Relaxed surfaces of Ba4TcO6 (I4/mmm)

Miller indices refer to the conventional cell with roughly a = 4.0 Å, c = 24.4 Å. A slab's termination, or an adsorbate's site, needn't be the most stable one. Unless it was free, the lattice is the bulk crystal's, which may come from another functional.

A (001) slab (8 Ba, 12 O and 2 Tc atoms), relaxed in r2SCAN:
22
Lattice="5.6527 0 0 0 5.6524 0 0 0 25.2993" pbc="T T F"
Ba 0 0 7.972
Ba 2.826 2.826 7.972
O 2.826 0 8.075
O 0 2.826 8.075
O 0 0 10.574
O 2.826 2.826 10.574
Ba 2.826 0 10.697
Ba 0 2.826 10.697
Tc 0 0 12.65
O 1.413 1.413 12.65
O 4.24 1.413 12.65
Tc 2.826 2.826 12.65
O 1.413 4.239 12.65
O 4.24 4.239 12.65
Ba 2.826 0 14.602
Ba 0 2.826 14.602
O 0 0 14.726
O 2.826 2.826 14.726
O 2.826 0 17.225
O 0 2.826 17.225
Ba 0 0 17.328
Ba 2.826 2.826 17.328

A (001) slab with H added as an adsorbate (16 Ba, 1 H, 24 O and 4 Tc atoms, net moment 0.9 μB), relaxed in r2SCAN with the first 28 atoms held:
45
Lattice="5.6527 5.6524 0 -5.6527 5.6524 0 0 0 25.2993" pbc="T T F"
Ba 0 0 6.722
Ba -2.826 2.826 6.722
Ba 2.826 2.826 6.722
Ba 0 5.652 6.722
O 0 2.826 6.825
O -2.826 5.652 6.825
O 2.826 5.652 6.825
O 0 8.479 6.825
O 0 0 9.324
O -2.826 2.826 9.324
O 2.826 2.826 9.324
O 0 5.652 9.324
Ba 0 2.826 9.447
Ba -2.826 5.652 9.447
Ba 2.826 5.652 9.447
Ba 0 8.479 9.447
Tc 0 0 11.4
O -1.413 1.413 11.4
O 1.413 1.413 11.4
Tc -2.826 2.826 11.4
Tc 2.826 2.826 11.4
O -4.24 4.239 11.4
O -1.413 4.239 11.4
O 1.413 4.239 11.4
O 4.24 4.239 11.4
Tc 0 5.652 11.4
O -1.413 7.065 11.4
O 1.413 7.065 11.4
Ba -0.001 2.825 13.312
Ba -0.001 8.478 13.315
Ba -2.821 5.657 13.353
Ba 2.831 5.657 13.351
O 0.005 0.004 13.485
O -2.825 2.831 13.484
O 2.819 2.831 13.485
O 0.006 5.642 13.485
O -2.642 5.833 15.922
O 2.999 5.83 15.923
O 0.019 2.844 15.961
O 0.009 8.488 15.972
Ba -0.053 5.764 16.13
Ba -2.714 8.415 16.133
Ba 2.723 8.418 16.128
Ba -0.069 11.201 16.127
H 0.03 2.851 16.944

A (001) slab (16 Ba, 24 O and 4 Tc atoms), relaxed in HSE06+D4 with the first 28 atoms held:
44
Lattice="5.6527 5.6524 0 -5.6527 5.6524 0 0 0 25.2993" pbc="T T F"
Ba 0 0 6.722
Ba -2.826 2.826 6.722
Ba 2.826 2.826 6.722
Ba 0 5.652 6.722
O 0 2.826 6.825
O -2.826 5.652 6.825
O 2.826 5.652 6.825
O 0 8.479 6.825
O 0 0 9.324
O -2.826 2.826 9.324
O 2.826 2.826 9.324
O 0 5.652 9.324
Ba 0 2.826 9.447
Ba -2.826 5.652 9.447
Ba 2.826 5.652 9.447
Ba 0 8.479 9.447
Tc 0 0 11.4
O -1.413 1.413 11.4
O 1.413 1.413 11.4
Tc -2.826 2.826 11.4
Tc 2.826 2.826 11.4
O -4.24 4.239 11.4
O -1.413 4.239 11.4
O 1.413 4.239 11.4
O 4.24 4.239 11.4
Tc 0 5.652 11.4
O -1.413 7.065 11.4
O 1.413 7.065 11.4
Ba 0 2.826 13.31
Ba -2.826 5.652 13.31
Ba 2.826 5.652 13.31
Ba 0 8.479 13.31
O 0 0 13.436
O -2.826 2.826 13.436
O 2.826 2.826 13.436
O 0 5.652 13.436
O 0 2.826 15.901
O -2.826 5.652 15.901
O 2.826 5.652 15.901
O 0 8.479 15.901
Ba 0 0 16
Ba -2.826 2.826 16
Ba 2.826 2.826 16
Ba 0 5.652 16

A (001) slab with H added as an adsorbate (16 Ba, 1 H, 24 O and 4 Tc atoms, net moment 0.9 μB), relaxed in HSE06+D4 with the first 28 atoms held:
45
Lattice="5.6527 5.6524 0 -5.6527 5.6524 0 0 0 25.2993" pbc="T T F"
Ba 0 0 6.722
Ba -2.826 2.826 6.722
Ba 2.826 2.826 6.722
Ba 0 5.652 6.722
O 0 2.826 6.825
O -2.826 5.652 6.825
O 2.826 5.652 6.825
O 0 8.479 6.825
O 0 0 9.324
O -2.826 2.826 9.324
O 2.826 2.826 9.324
O 0 5.652 9.324
Ba 0 2.826 9.447
Ba -2.826 5.652 9.447
Ba 2.826 5.652 9.447
Ba 0 8.479 9.447
Tc 0 0 11.4
O -1.413 1.413 11.4
O 1.413 1.413 11.4
Tc -2.826 2.826 11.4
Tc 2.826 2.826 11.4
O -4.24 4.239 11.4
O -1.413 4.239 11.4
O 1.413 4.239 11.4
O 4.24 4.239 11.4
Tc 0 5.652 11.4
O -1.413 7.065 11.4
O 1.413 7.065 11.4
Ba -0.001 2.825 13.279
Ba -2.822 5.655 13.315
Ba 2.828 5.656 13.312
Ba -0.002 8.478 13.277
O -2.825 2.833 13.448
O 2.82 2.833 13.448
O 0.009 5.644 13.447
O -5.647 5.656 13.449
O 0.025 2.851 15.91
O -2.591 5.873 15.86
O 3.04 5.881 15.86
O 0.012 8.494 15.914
Ba -0.064 5.765 16.064
Ba -2.712 8.391 16.066
Ba 2.717 8.404 16.057
Ba -0.098 11.197 16.059
H 0.038 2.858 16.887
